Relaxed structures from a DFT study of gaseous Fe(acac)2; name: bis(acetylacetonato)iron

They can include metastable forms and fragments. An ion may have rearranged or come apart. Learned potentials proposed many of the starting structures.

The neutral form of Fe(acac)2 (10 C, 1 Fe, 14 H and 4 O atoms, quintet), relaxed in ωB97X-D3(BJ):
29
pbc="F F F"
Fe 0.001 -0.008 -0.003
C 0.93 0.664 -4.126
C 1.12 0.623 -2.629
O 0.128 0.185 -1.963
C 2.339 1.055 -2.072
C 2.632 1.063 -0.694
C 3.981 1.552 -0.222
O 1.836 0.683 0.223
H 1.812 1.048 -4.655
H 0.059 1.296 -4.358
H 0.7 -0.351 -4.485
H 3.111 1.408 -2.755
H 3.832 2.395 0.471
H 4.473 0.747 0.345
H 4.63 1.868 -1.049
C -1.551 -3.449 2.014
C -1.428 -2.007 1.581
O -0.474 -1.758 0.775
C -2.339 -1.054 2.072
C -2.323 0.315 1.741
C -3.36 1.238 2.336
O -1.485 0.866 0.957
H -2.387 -3.613 2.706
H -1.685 -4.08 1.121
H -0.61 -3.759 2.494
H -3.113 -1.399 2.758
H -3.921 1.718 1.52
H -4.058 0.716 3.003
H -2.847 2.037 2.893

The cation of Fe(acac)2 (10 C, 1 Fe, 14 H and 4 O atoms, charge +1, sextet), relaxed in ωB97X-D3(BJ):
29
pbc="F F F"
Fe 0.011 -0.019 0.003
C 0.831 0.614 -4.043
C 1.065 0.59 -2.567
O 0.073 0.139 -1.863
C 2.275 1.027 -2.012
C 2.573 1.033 -0.642
C 3.893 1.514 -0.133
O 1.747 0.63 0.273
H 1.695 1.001 -4.595
H -0.054 1.235 -4.253
H 0.598 -0.407 -4.383
H 3.043 1.387 -2.696
H 3.722 2.343 0.572
H 4.374 0.701 0.433
H 4.555 1.846 -0.942
C -1.472 -3.414 1.93
C -1.375 -1.977 1.528
O -0.404 -1.701 0.714
C -2.279 -1.021 2.011
C -2.254 0.342 1.683
C -3.259 1.297 2.244
O -1.38 0.873 0.886
H -2.307 -3.598 2.617
H -1.592 -4.03 1.024
H -0.525 -3.716 2.404
H -3.058 -1.362 2.692
H -3.79 1.784 1.412
H -3.979 0.802 2.906
H -2.727 2.088 2.796

The anion of Fe(acac)2 (10 C, 1 Fe, 14 H and 4 O atoms, charge -1, quartet), relaxed in ωB97X-D3(BJ):
29
pbc="F F F"
Fe -0.111 -0.044 0.104
C 0.947 0.648 -4.133
C 1.105 0.614 -2.619
O 0.11 0.185 -1.981
C 2.329 1.055 -2.064
C 2.618 1.078 -0.68
C 3.985 1.582 -0.239
O 1.85 0.716 0.248
H 1.841 1.029 -4.649
H 0.082 1.281 -4.385
H 0.724 -0.37 -4.49
H 3.103 1.401 -2.751
H 3.845 2.436 0.442
H 4.49 0.787 0.332
H 4.623 1.887 -1.081
C -1.557 -3.465 1.998
C -1.4 -2.028 1.557
O -0.387 -1.827 0.719
C -2.283 -1.034 2.024
C -2.318 0.346 1.743
C -3.372 1.232 2.367
O -1.475 0.991 0.942
H -2.405 -3.597 2.689
H -1.713 -4.126 1.125
H -0.638 -3.819 2.503
H -3.062 -1.389 2.707
H -3.975 1.728 1.584
H -4.052 0.667 3.025
H -2.901 2.037 2.962
